Relaxed structures from a DFT study of Hf(OEt)4 adsorbed on amorphous SiO2 with 2.1 OSiMe3 and 2.1 OH per nm²

They can include metastable forms and reference structures, such as a clean host or a free molecule. Learned potentials proposed many of the starting structures, and made any amorphous part.

A slab (C17H56HfO64Si32), relaxed in r2SCAN+rVV10 with the first 34 atoms held:
170
Lattice="12.0481 0 0 -0.1842 12.0409 0 0 0 38" pbc="T T F"
H 6.495 8.504 5
H 1.397 2.37 5.221
H 5.891 4.253 5.189
H 11.44 11.547 5.236
O 0.269 11.591 5.618
O 0.771 2.226 5.933
O 8.161 3.645 6.092
H 10.633 4.226 6.212
Si 6.606 3.958 6.436
Si 6.571 8.685 6.449
Si 0.771 0.764 6.654
O 7.192 10.182 6.744
H 2.94 4.14 6.884
Si 9.444 3.98 7.027
O 5.941 2.668 7.147
O 7.549 7.546 7.092
O 5.076 8.57 7.086
O 2.237 0.405 7.21
O 6.488 5.182 7.481
O 9.145 0.083 7.704
O 11.695 0.874 7.784
O 9.067 5.368 7.81
O 3.884 10.753 7.875
O 9.703 2.679 7.951
Si 7.654 6.183 7.968
Si 7.948 10.878 8
Si 3.326 0.06 8.346
Si 10.2 1.178 8.301
Si 4.285 9.267 8.312
O 8.806 9.659 8.647
O 2.967 8.441 8.835
O 6.863 11.426 9.101
O 5.329 9.28 9.562
O 2.308 11.819 9.685
Si 3.008 4.293 8.331
O 2.997 5.89 8.453
O 4.474 1.165 8.663
Si 5.37 2.518 8.681
O 4.382 3.749 8.985
O 1.801 3.596 9.163
O 7.319 6.435 9.533
Si 2.846 7.018 9.567
O 10.306 1.062 9.904
O 6.505 2.628 9.865
Si 9.213 9.469 10.206
O 1.409 6.792 10.281
O 11.711 3.213 10.53
O 4.147 7.025 10.547
O 10.704 9.988 10.453
Si 1.272 3.3 10.669
O 9.003 7.964 10.726
Si 7.104 11.46 10.701
O 9.031 3.146 10.796
Si 10.436 2.316 10.933
Si 4.956 8.399 10.904
Si 7.653 7.093 10.966
Si 2.008 0.291 11.136
O 7.897 0.841 11.098
Si 7.596 2.424 11.063
O 8.214 10.371 11.102
O 1.969 1.926 11.223
O 0.315 11.827 11.327
O 6.401 8.001 11.502
O 1.6 4.567 11.652
Si 1.114 6.123 11.736
O 5.852 11.191 11.686
O 3.928 9.228 11.833
Si 11.459 10.574 11.754
H 4.14 4.063 11.873
O 7.925 6.039 12.149
H 5.723 4.777 12.207
O 0.328 9.338 12.239
O 11.631 6.22 12.276
O 2.735 11.607 12.27
O 10.717 1.781 12.421
H 4.251 5.698 12.533
O 7.217 2.741 12.618
C 4.695 4.704 12.56
O 1.919 7.129 12.745
Si 3.341 10.25 12.941
O 10.41 11.171 12.859
Si 1.147 8.455 13.328
Si 5.95 11.166 13.33
Si 10.362 0.633 13.5
H 7.995 10.277 13.48
Si 8.213 6.281 13.74
O 6.261 0.634 13.84
Si 11.194 6.58 13.828
O 7.112 10.143 13.848
O 8.804 0.856 13.871
Si 7.437 1.738 13.901
O 9.648 7.036 13.851
O 2.264 9.477 13.879
O 4.55 10.655 13.913
H 4.982 3.108 13.977
C 4.659 4.155 13.965
H 6.985 8.187 14.221
H 3.627 4.166 14.344
O 0.035 7.868 14.343
O 7.06 7.238 14.433
O 8.317 4.908 14.545
O 11.513 5.322 14.748
O 11.283 0.793 14.799
H 7.492 4.437 14.755
O 5.495 4.903 14.818
O 7.267 2.502 15.301
H 10.861 9.72 15.281
H 0.825 2.807 15.438
H 1.596 11.139 15.461
H 4.363 1.391 15.745
O 4.704 8.191 15.73
H 2.062 4.02 15.814
H 9.443 10.498 15.99
Hf 5.471 6.424 16.081
H 3.791 9.988 16.071
C 10.521 10.352 16.103
C 1.129 3.569 16.16
Si 11.428 11.974 16.19
H 1.922 0.66 16.278
Si 11.865 4.877 16.309
C 1.219 11.74 16.289
H 6.424 11.532 16.385
H 4.331 3.015 16.455
H 9.905 3.4 16.493
C 4.708 1.999 16.584
C 3.959 9.037 16.581
Si 6.562 1.961 16.728
H 2.972 8.589 16.772
H 8.196 0.087 16.875
H 1.45 6.653 16.884
C 7.122 0.205 17.032
H 9.512 5.025 17.01
H 9.31 7.546 17.012
H 10.674 9.79 17.027
H 1.343 3.074 17.11
C 10.286 4.256 17.054
O 4.054 5.803 17.249
C 0.461 6.356 17.244
H 11.84 7.215 17.152
H 1.49 11.224 17.215
O 6.954 6.369 17.316
H 8.125 8.784 17.438
H 4.265 1.588 17.496
H 9.976 1.19 17.587
C 11.022 0.891 17.672
H 5.67 9.699 17.71
H 11.611 1.794 17.832
C 8.696 7.936 17.827
H 6.997 4.119 17.866
C 4.68 9.277 17.895
C 7.144 3.062 18.102
H 10.418 3.958 18.097
H 6.725 11.963 18.067
H 2.664 4.691 18.244
H 8.203 2.914 18.316
H 0.554 6.121 18.308
C 7.762 6.862 18.346
C 3.66 5.12 18.407
H 4.8 8.344 18.45
H 4.122 9.976 18.524
H 11.116 0.267 18.565
H 4.343 4.28 18.596
H 9.356 8.296 18.62
H 8.338 6.03 18.773
H 6.583 2.834 19.013
H 7.134 7.267 19.151
H 2.964 6.882 19.435
C 3.631 6.036 19.615
H 4.63 6.423 19.827
H 3.278 5.496 20.497

A slab (C17H56HfO64Si32), relaxed in r2SCAN+rVV10 with the first 34 atoms held:
170
Lattice="12.0481 0 0 -0.1842 12.0409 0 0 0 38" pbc="T T F"
H 6.495 8.504 5
H 1.397 2.37 5.221
H 5.891 4.253 5.189
H 11.44 11.547 5.236
O 0.269 11.591 5.618
O 0.771 2.226 5.933
O 8.161 3.645 6.092
H 10.633 4.226 6.212
Si 6.606 3.958 6.436
Si 6.571 8.685 6.449
Si 0.771 0.764 6.654
O 7.192 10.182 6.744
H 2.94 4.14 6.884
Si 9.444 3.98 7.027
O 5.941 2.668 7.147
O 7.549 7.546 7.092
O 5.076 8.57 7.086
O 2.237 0.405 7.21
O 6.488 5.182 7.481
O 9.145 0.083 7.704
O 11.695 0.874 7.784
O 9.067 5.368 7.81
O 3.884 10.753 7.875
O 9.703 2.679 7.951
Si 7.654 6.183 7.968
Si 7.948 10.878 8
Si 3.326 0.06 8.346
Si 10.2 1.178 8.301
Si 4.285 9.267 8.312
O 8.806 9.659 8.647
O 2.967 8.441 8.835
O 6.863 11.426 9.101
O 5.329 9.28 9.562
O 2.308 11.819 9.685
Si 3.014 4.295 8.33
O 3.015 5.892 8.454
O 4.474 1.164 8.662
Si 5.37 2.516 8.678
O 4.385 3.747 8.988
O 1.804 3.602 9.159
O 7.324 6.432 9.538
Si 2.846 7.018 9.568
O 10.317 1.064 9.905
O 6.513 2.625 9.851
Si 9.212 9.472 10.207
O 1.396 6.79 10.258
O 11.718 3.22 10.529
O 10.703 9.994 10.453
O 4.133 7.023 10.57
Si 1.279 3.307 10.666
O 9.003 7.967 10.726
Si 7.107 11.469 10.699
O 9.041 3.156 10.765
Si 10.441 2.326 10.927
Si 4.95 8.401 10.905
Si 7.61 2.431 11.042
Si 7.649 7.101 10.97
Si 2.008 0.297 11.135
O 7.912 0.847 11.092
O 8.208 10.371 11.099
O 1.971 1.93 11.218
O 0.316 11.832 11.34
O 6.396 8.012 11.497
O 1.605 4.58 11.642
Si 1.11 6.135 11.721
O 5.85 11.218 11.681
O 3.93 9.243 11.828
Si 11.438 10.592 11.761
H 3.948 4.617 12.009
O 7.908 6.076 12.182
H 5.68 4.686 12.345
O 11.636 6.222 12.279
O 0.288 9.358 12.284
O 2.74 11.619 12.271
O 10.702 1.804 12.425
O 7.239 2.771 12.588
O 1.918 7.158 12.708
C 4.701 4.492 12.783
O 10.362 11.2 12.832
Si 3.348 10.264 12.939
H 4.678 3.457 13.132
Si 1.148 8.464 13.331
Si 5.95 11.211 13.325
Si 10.333 0.655 13.496
H 8.02 10.38 13.458
H 4.426 6.477 13.55
O 6.234 0.685 13.821
Si 8.215 6.374 13.763
Si 11.21 6.575 13.836
O 9.679 7.071 13.848
O 7.146 10.224 13.84
O 8.782 0.902 13.89
Si 7.414 1.787 13.885
C 4.452 5.443 13.931
O 2.275 9.481 13.875
O 4.564 10.66 13.909
H 7.111 8.373 14.189
H 3.462 5.249 14.373
O 7.134 7.427 14.432
O 0.074 7.843 14.366
O 8.283 5.02 14.603
H 7.478 4.497 14.746
O 11.502 5.303 14.744
O 11.259 0.764 14.797
O 5.455 5.311 14.924
H 10.686 9.702 15.164
O 7.219 2.593 15.256
H 4.224 1.885 15.53
H 0.725 2.68 15.527
H 1.479 11.013 15.55
H 2 3.893 15.673
H 9.28 10.477 15.91
C 10.356 10.303 16.013
C 1.095 3.502 16.143
O 4.939 8.459 16.058
H 3.869 10.193 16.173
Si 11.3 11.9 16.183
H 4.378 3.481 16.287
Si 11.861 4.836 16.299
Hf 5.758 6.715 16.308
H 1.806 0.513 16.404
C 4.588 2.417 16.413
C 1.075 11.608 16.37
H 5.929 11.706 16.427
H 9.893 3.381 16.499
H 2.955 8.732 16.535
Si 6.406 2.14 16.659
C 3.927 9.225 16.679
H 7.795 0.071 16.781
H 1.479 6.597 16.835
H 10.498 9.696 16.911
C 6.758 0.335 17.002
H 9.509 5.008 17.017
H 9.267 7.594 16.975
H 1.386 3.1 17.117
C 10.28 4.236 17.057
C 0.507 6.293 17.234
O 7.459 6.674 17.249
H 11.888 7.159 17.194
H 4.025 2.051 17.277
H 1.283 11.068 17.298
H 9.792 1.104 17.508
C 10.834 0.807 17.644
H 7.588 9.348 17.588
O 4.572 6.01 17.655
H 11.416 1.709 17.831
H 7.114 4.242 17.793
C 8.527 7.413 17.771
C 7.078 3.178 18.042
H 6.59 0.121 18.062
H 10.414 3.936 18.099
C 4.188 9.427 18.159
H 8.09 2.873 18.314
H 0.649 6.03 18.286
H 5.154 9.911 18.313
C 8.062 8.733 18.357
H 10.886 0.181 18.54
H 9.029 6.815 18.545
H 3.413 10.06 18.598
H 4.189 8.47 18.683
H 4.07 4.394 18.794
H 8.9 9.295 18.777
H 6.444 3.059 18.925
C 4.17 5.485 18.884
H 3.173 5.876 19.132
H 7.334 8.555 19.151
H 6.149 5.46 19.741
C 5.152 5.825 19.992
H 5.213 6.906 20.133
H 4.839 5.372 20.936

A slab (C17H56HfO64Si32), relaxed in r2SCAN+rVV10 with the first 34 atoms held:
170
Lattice="12.0481 0 0 -0.1842 12.0409 0 0 0 38" pbc="T T F"
H 6.495 8.504 5
H 1.397 2.37 5.221
H 5.891 4.253 5.189
H 11.44 11.547 5.236
O 0.269 11.591 5.618
O 0.771 2.226 5.933
O 8.161 3.645 6.092
H 10.633 4.226 6.212
Si 6.606 3.958 6.436
Si 6.571 8.685 6.449
Si 0.771 0.764 6.654
O 7.192 10.182 6.744
H 2.94 4.14 6.884
Si 9.444 3.98 7.027
O 5.941 2.668 7.147
O 7.549 7.546 7.092
O 5.076 8.57 7.086
O 2.237 0.405 7.21
O 6.488 5.182 7.481
O 9.145 0.083 7.704
O 11.695 0.874 7.784
O 9.067 5.368 7.81
O 3.884 10.753 7.875
O 9.703 2.679 7.951
Si 7.654 6.183 7.968
Si 7.948 10.878 8
Si 3.326 0.06 8.346
Si 10.2 1.178 8.301
Si 4.285 9.267 8.312
O 8.806 9.659 8.647
O 2.967 8.441 8.835
O 6.863 11.426 9.101
O 5.329 9.28 9.562
O 2.308 11.819 9.685
Si 3.016 4.294 8.328
O 3.036 5.891 8.439
O 4.477 1.161 8.662
Si 5.371 2.513 8.679
O 4.381 3.74 8.992
O 1.798 3.609 9.152
O 7.325 6.433 9.537
Si 2.849 7.013 9.554
O 10.316 1.079 9.906
O 6.513 2.623 9.851
O 1.389 6.775 10.218
Si 9.206 9.472 10.208
O 10.693 10.008 10.448
O 11.717 3.234 10.539
O 4.129 7.017 10.567
Si 1.281 3.314 10.663
O 9.001 7.967 10.73
Si 7.102 11.469 10.701
O 9.031 3.155 10.805
Si 10.44 2.333 10.937
Si 4.949 8.395 10.902
Si 7.652 7.092 10.973
Si 2.006 0.302 11.132
O 7.914 0.845 11.091
Si 7.595 2.426 11.058
O 8.198 10.365 11.101
O 1.975 1.937 11.213
O 0.309 11.849 11.329
O 6.392 7.996 11.502
O 1.629 4.591 11.631
Si 1.105 6.14 11.688
O 5.849 11.224 11.69
O 3.93 9.243 11.821
Si 11.431 10.611 11.751
O 7.918 6.054 12.171
O 11.631 6.218 12.245
O 0.284 9.382 12.271
O 2.733 11.619 12.269
O 10.722 1.806 12.43
O 7.168 2.748 12.596
O 1.898 7.189 12.656
O 10.362 11.208 12.833
Si 3.346 10.262 12.932
H 3.605 5.335 12.957
Si 1.138 8.479 13.308
Si 5.951 11.19 13.335
H 8.001 10.307 13.437
Si 10.331 0.66 13.498
H 5.892 4.646 13.471
Si 8.252 6.305 13.755
Si 11.224 6.569 13.807
H 4.443 6.665 13.759
O 9.689 7.051 13.827
O 7.13 10.179 13.837
O 6.237 0.654 13.861
O 8.778 0.911 13.866
Si 7.399 1.776 13.902
C 4.055 5.651 13.896
O 2.273 9.478 13.867
O 4.558 10.644 13.909
H 7.043 8.221 14.217
C 5.152 4.692 14.281
O 0.07 7.847 14.34
H 4.746 3.676 14.383
O 8.365 4.923 14.541
O 7.123 7.28 14.464
O 11.551 5.299 14.704
H 3.271 5.688 14.659
O 11.247 0.766 14.808
H 7.573 4.574 14.993
H 10.73 9.681 15.231
O 7.236 2.548 15.294
H 0.748 2.628 15.375
H 2.07 3.799 15.397
O 5.785 5.055 15.485
H 1.506 11.013 15.47
H 4.3 1.669 15.854
H 9.315 10.489 15.915
C 1.2 3.438 15.952
C 10.386 10.312 16.052
Si -0.022 4.812 16.219
O 5.099 8.393 16.17
H 4.057 10.149 16.185
Si 11.345 11.903 16.182
H 1.862 0.498 16.346
C 1.124 11.598 16.308
H 6.248 11.621 16.492
H 10.034 3.424 16.552
H 1.715 6.547 16.606
Hf 5.997 6.708 16.56
H 3.123 8.726 16.634
C 4.719 2.196 16.714
H 4.397 3.238 16.681
C 4.103 9.212 16.747
H 8.095 0.09 16.785
Si 6.573 2.063 16.757
H 1.565 3.027 16.897
H 10.501 9.737 16.974
C 7.054 0.28 17.055
C 10.483 4.264 17.087
H 9.741 5.066 17.091
C 0.794 6.236 17.106
H 0.139 7.108 17.171
H 1.351 11.04 17.221
O 7.777 6.793 17.32
H 9.644 7.606 17.421
H 9.931 1.15 17.598
H 4.303 1.735 17.616
C 10.97 0.824 17.672
H 11.587 1.711 17.825
H 7.247 4.196 17.847
H 7.958 9.412 17.873
H 6.944 0.036 18.116
C 7.289 3.133 18.096
H 10.666 3.959 18.12
H 1.06 5.94 18.125
O 4.946 6.168 18.079
C 8.774 7.425 18.07
C 4.37 9.5 18.213
H 8.332 2.887 18.302
H 5.345 9.978 18.332
H 11.058 0.198 18.564
H 3.608 10.175 18.611
C 8.288 8.733 18.663
H 4.36 8.579 18.797
H 9.107 6.748 18.869
H 6.723 2.982 19.02
H 4.482 4.497 19.154
H 9.083 9.226 19.23
C 4.598 5.581 19.294
H 7.446 8.553 19.335
H 3.621 5.969 19.613
H 6.615 5.485 20.045
C 5.64 5.859 20.362
H 5.725 6.933 20.539
H 5.368 5.375 21.303

A slab (C17H56HfO64Si32), relaxed in r2SCAN+rVV10 with the first 34 atoms held:
170
Lattice="12.0481 0 0 -0.1842 12.0409 0 0 0 38" pbc="T T F"
H 6.495 8.504 5
H 1.397 2.37 5.221
H 5.891 4.253 5.189
H 11.44 11.547 5.236
O 0.269 11.591 5.618
O 0.771 2.226 5.933
O 8.161 3.645 6.092
H 10.633 4.226 6.212
Si 6.606 3.958 6.436
Si 6.571 8.685 6.449
Si 0.771 0.764 6.654
O 7.192 10.182 6.744
H 2.94 4.14 6.884
Si 9.444 3.98 7.027
O 5.941 2.668 7.147
O 7.549 7.546 7.092
O 5.076 8.57 7.086
O 2.237 0.405 7.21
O 6.488 5.182 7.481
O 9.145 0.083 7.704
O 11.695 0.874 7.784
O 9.067 5.368 7.81
O 3.884 10.753 7.875
O 9.703 2.679 7.951
Si 7.654 6.183 7.968
Si 7.948 10.878 8
Si 3.326 0.06 8.346
Si 10.2 1.178 8.301
Si 4.285 9.267 8.312
O 8.806 9.659 8.647
O 2.967 8.441 8.835
O 6.863 11.426 9.101
O 5.329 9.28 9.562
O 2.308 11.819 9.685
Si 3.018 4.294 8.324
O 3.05 5.892 8.426
O 4.473 1.161 8.661
Si 5.363 2.514 8.663
O 4.378 3.739 8.994
O 1.801 3.605 9.147
O 7.339 6.41 9.544
Si 2.85 7.008 9.543
O 6.537 2.637 9.787
O 10.322 1.084 9.909
O 1.383 6.75 10.187
Si 9.201 9.478 10.216
O 11.73 3.242 10.54
O 10.683 10.017 10.498
O 4.119 7.017 10.57
Si 1.295 3.306 10.659
O 9.007 7.964 10.721
Si 7.096 11.471 10.715
O 9.041 3.166 10.787
Si 10.449 2.344 10.934
Si 4.957 8.388 10.897
Si 7.594 2.45 10.999
Si 7.668 7.081 10.977
Si 2.005 0.289 11.134
O 7.889 0.867 11.09
O 8.189 10.367 11.093
O 1.975 1.925 11.214
O 0.317 11.829 11.358
O 6.394 7.972 11.481
O 1.67 4.58 11.626
Si 1.128 6.124 11.664
O 5.858 11.229 11.729
O 3.962 9.239 11.838
Si 11.396 10.63 11.811
O 7.955 6.063 12.198
O 11.664 6.174 12.248
O 2.744 11.605 12.262
O 10.723 1.84 12.435
O 0.212 9.388 12.383
O 7.082 2.847 12.492
O 1.92 7.196 12.604
Si 3.365 10.261 12.94
O 10.351 11.284 12.877
H 3.822 4.859 13.143
H 5.532 5.245 13.333
Si 1.15 8.457 13.316
Si 5.958 11.25 13.383
Si 10.25 0.73 13.516
H 4.153 7.286 13.68
O 6.163 0.753 13.84
O 8.71 1.101 13.834
Si 7.303 1.891 13.802
Si 8.25 6.485 13.761
Si 11.264 6.513 13.81
O 9.761 7.057 13.848
C 4.578 5.184 13.862
O 2.3 9.445 13.862
O 4.552 10.671 13.937
H 7.279 9.49 13.982
O 7.21 10.468 13.996
O 7.308 7.728 14.221
O 0.17 7.732 14.377
C 4.192 6.52 14.457
H 1.517 12.038 14.486
H 4.664 4.421 14.639
H 7.601 4.457 14.744
O 11.528 5.205 14.689
H 6.466 7.457 14.676
O 8.159 5.249 14.775
O 11.066 0.878 14.891
H 3.191 6.468 14.905
O 7.092 2.813 15.114
H 10.849 9.774 15.089
O 5.127 6.938 15.446
H 1.324 2.988 15.474
C 1.393 11.938 15.566
H 4.495 1.336 15.795
H 2.244 4.442 15.872
H 1.891 11.018 15.87
H 2.101 0.736 16.032
C 10.813 10.295 16.045
Si 11.636 11.964 16.023
C 1.412 3.808 16.192
H 10.317 2.879 16.295
Si 11.877 4.785 16.252
H 9.758 10.411 16.311
H 7.067 11.971 16.446
H 4.201 2.948 16.465
C 4.762 2.02 16.604
Si 6.596 2.328 16.648
H 9.528 4.4 16.7
H 4.024 10.931 16.684
H 11.279 9.646 16.792
H 8.611 0.949 16.92
C 10.428 3.806 16.862
H 0.946 6.885 16.995
C 7.542 0.78 17.07
H 11.24 7.019 17.107
H 1.679 3.38 17.162
H 8.769 6.499 17.195
H 6.829 4.689 17.339
C 0.036 6.342 17.265
Hf 5.175 7.407 17.353
H 4.429 1.574 17.546
O 4.504 9.175 17.599
C 11.645 0.683 17.715
H 8.865 8.182 17.726
C 4.163 10.531 17.695
H 0.066 1.666 17.772
C 6.991 3.717 17.814
O 7.018 7.32 17.833
H 10.503 3.558 17.923
H 10.605 0.781 18.034
C 8.412 7.208 17.951
H 7.389 0.499 18.115
H 8.029 3.683 18.146
H 2.08 10.142 18.087
H 4.997 11.079 18.151
H 0.082 6.112 18.332
O 4.058 6.163 18.299
H 0.102 0.032 18.436
C 2.906 10.71 18.522
H 2.615 11.762 18.558
H 6.349 3.671 18.697
H 2.256 5.288 18.658
H 4.014 3.6 19.132
C 3.161 5.576 19.203
C 8.803 6.749 19.341
H 9.888 6.662 19.422
H 3.064 10.356 19.543
H 8.358 5.776 19.558
C 3.764 4.359 19.876
H 2.866 6.319 19.954
H 8.457 7.463 20.091
H 4.673 4.628 20.417
H 3.054 3.928 20.585

A slab (C9H36O60Si32), relaxed in r2SCAN+rVV10 with the first 34 atoms held:
137
Lattice="12.0481 0 0 -0.1842 12.0409 0 0 0 31" pbc="T T F"
H 6.495 8.504 5
H 1.397 2.37 5.221
H 5.891 4.253 5.189
H 11.44 11.547 5.236
O 0.269 11.591 5.618
O 0.771 2.226 5.933
O 8.161 3.645 6.092
H 10.633 4.226 6.212
Si 6.606 3.958 6.436
Si 6.571 8.685 6.449
Si 0.771 0.764 6.654
O 7.192 10.182 6.744
H 2.94 4.14 6.884
Si 9.444 3.98 7.027
O 5.941 2.668 7.147
O 7.549 7.546 7.092
O 5.076 8.57 7.086
O 2.237 0.405 7.21
O 6.488 5.182 7.481
O 9.145 0.083 7.704
O 11.695 0.874 7.784
O 9.067 5.368 7.81
O 3.884 10.753 7.875
O 9.703 2.679 7.951
Si 7.654 6.183 7.968
Si 7.948 10.878 8
Si 3.326 0.06 8.346
Si 10.2 1.178 8.301
Si 4.285 9.267 8.312
O 8.806 9.659 8.647
O 2.967 8.441 8.835
O 6.863 11.426 9.101
O 5.329 9.28 9.562
O 2.308 11.819 9.685
Si 3.012 4.297 8.333
O 3.018 5.894 8.457
O 4.475 1.162 8.662
Si 5.366 2.515 8.67
O 4.381 3.743 8.989
O 1.802 3.608 9.168
O 7.32 6.433 9.531
Si 2.856 7.019 9.573
O 6.528 2.626 9.819
O 10.331 1.082 9.905
Si 9.205 9.465 10.207
O 1.417 6.789 10.281
O 10.697 9.993 10.439
O 11.732 3.24 10.569
O 4.144 7.025 10.574
Si 1.298 3.316 10.684
O 9.005 7.96 10.725
Si 7.105 11.474 10.7
O 9.047 3.157 10.803
Si 10.455 2.332 10.942
Si 4.965 8.398 10.911
Si 7.606 2.432 11.02
Si 7.66 7.075 10.971
Si 2.011 0.297 11.136
O 7.928 0.852 11.072
O 8.193 10.361 11.101
O 1.981 1.93 11.223
O 0.318 11.835 11.337
O 6.411 7.996 11.5
O 1.664 4.581 11.661
Si 1.149 6.132 11.746
Si 11.442 10.587 11.741
O 5.853 11.261 11.702
O 3.956 9.247 11.845
O 7.94 6.01 12.139
O 0.314 9.361 12.246
O 11.671 6.208 12.292
O 2.75 11.621 12.267
O 10.725 1.786 12.433
O 7.136 2.76 12.544
O 1.938 7.167 12.738
O 10.348 11.181 12.803
Si 3.352 10.269 12.947
Si 1.151 8.483 13.324
Si 5.942 11.219 13.347
H 7.964 10.261 13.365
Si 10.305 0.626 13.474
Si 8.254 6.303 13.729
O 8.75 0.923 13.832
Si 7.381 1.792 13.844
Si 11.21 6.607 13.829
O 9.68 7.092 13.789
O 7.126 10.221 13.843
O 6.21 0.687 13.891
O 2.269 9.503 13.884
O 4.558 10.659 13.935
H 6.987 8.127 14.174
O 0.054 7.895 14.35
O 7.094 7.197 14.411
O 8.502 4.953 14.544
H 7.874 4.238 14.721
O 11.183 0.683 14.809
O 11.513 5.37 14.783
H 4.173 2.9 14.981
O 7.261 2.691 15.175
H 1.754 3.489 15.322
H 4.817 4.524 15.27
H 10.38 9.669 15.284
H 0.27 2.578 15.575
C 4.613 3.557 15.736
H 8.941 10.559 15.8
H 1.153 10.813 15.911
C 0.925 3.331 16.015
C 9.98 10.333 16.054
Si 0.01 4.922 16.28
H 2.007 6.39 16.278
Si 10.996 11.88 16.251
H 5.312 0.484 16.446
Si 6.159 2.814 16.443
H 3.865 3.715 16.515
H 1.51 0.356 16.67
C 0.719 11.489 16.651
H 1.337 2.93 16.945
H 9.871 4.01 16.908
C 1.155 6.234 16.945
H 9.968 9.771 16.992
C 5.856 1.12 17.145
H 0.648 7.194 17.064
H 9.426 1.292 17.192
H 7.245 4.886 17.235
H 6.795 0.621 17.399
C 10.565 4.718 17.365
C 10.406 0.945 17.534
H 10.034 5.666 17.475
H 0.803 11.006 17.628
H 11.017 1.827 17.732
C 6.944 3.94 17.69
H 1.549 5.938 17.921
H 5.266 1.192 18.062
H 7.83 3.489 18.142
H 10.821 4.356 18.364
H 10.262 0.413 18.477
H 6.237 4.163 18.493

The free adsorbate (C8H20HfO4), relaxed in r2SCAN+rVV10:
33
C8H20HfO4
Hf 0.083 -0.727 0.05
C -0.84 -1.141 -3.71
C -0.132 -2.196 -2.882
O 0.089 -1.753 -1.575
H -0.242 -0.229 -3.757
H -1.008 -1.497 -4.729
H -1.806 -0.893 -3.266
H -0.73 -3.115 -2.852
H 0.831 -2.451 -3.341
C -0.08 3.231 0.048
C -1.166 2.286 -0.428
O -0.777 0.951 -0.284
H 0.837 3.076 -0.523
H 0.141 3.057 1.102
H -0.393 4.27 -0.073
H -1.398 2.477 -1.483
H -2.088 2.452 0.143
C -2.783 -0.993 2.73
C -1.792 -2.09 2.391
O -0.891 -1.674 1.408
H -2.261 -0.11 3.101
H -3.352 -0.707 1.843
H -3.484 -1.329 3.498
H -2.323 -2.982 2.037
H -1.232 -2.382 3.289
C 3.558 1.297 0.822
C 3.204 -0.165 1.012
O 1.883 -0.417 0.635
H 3.447 1.583 -0.226
H 2.902 1.93 1.421
H 4.591 1.485 1.123
H 3.875 -0.795 0.415
H 3.339 -0.451 2.062
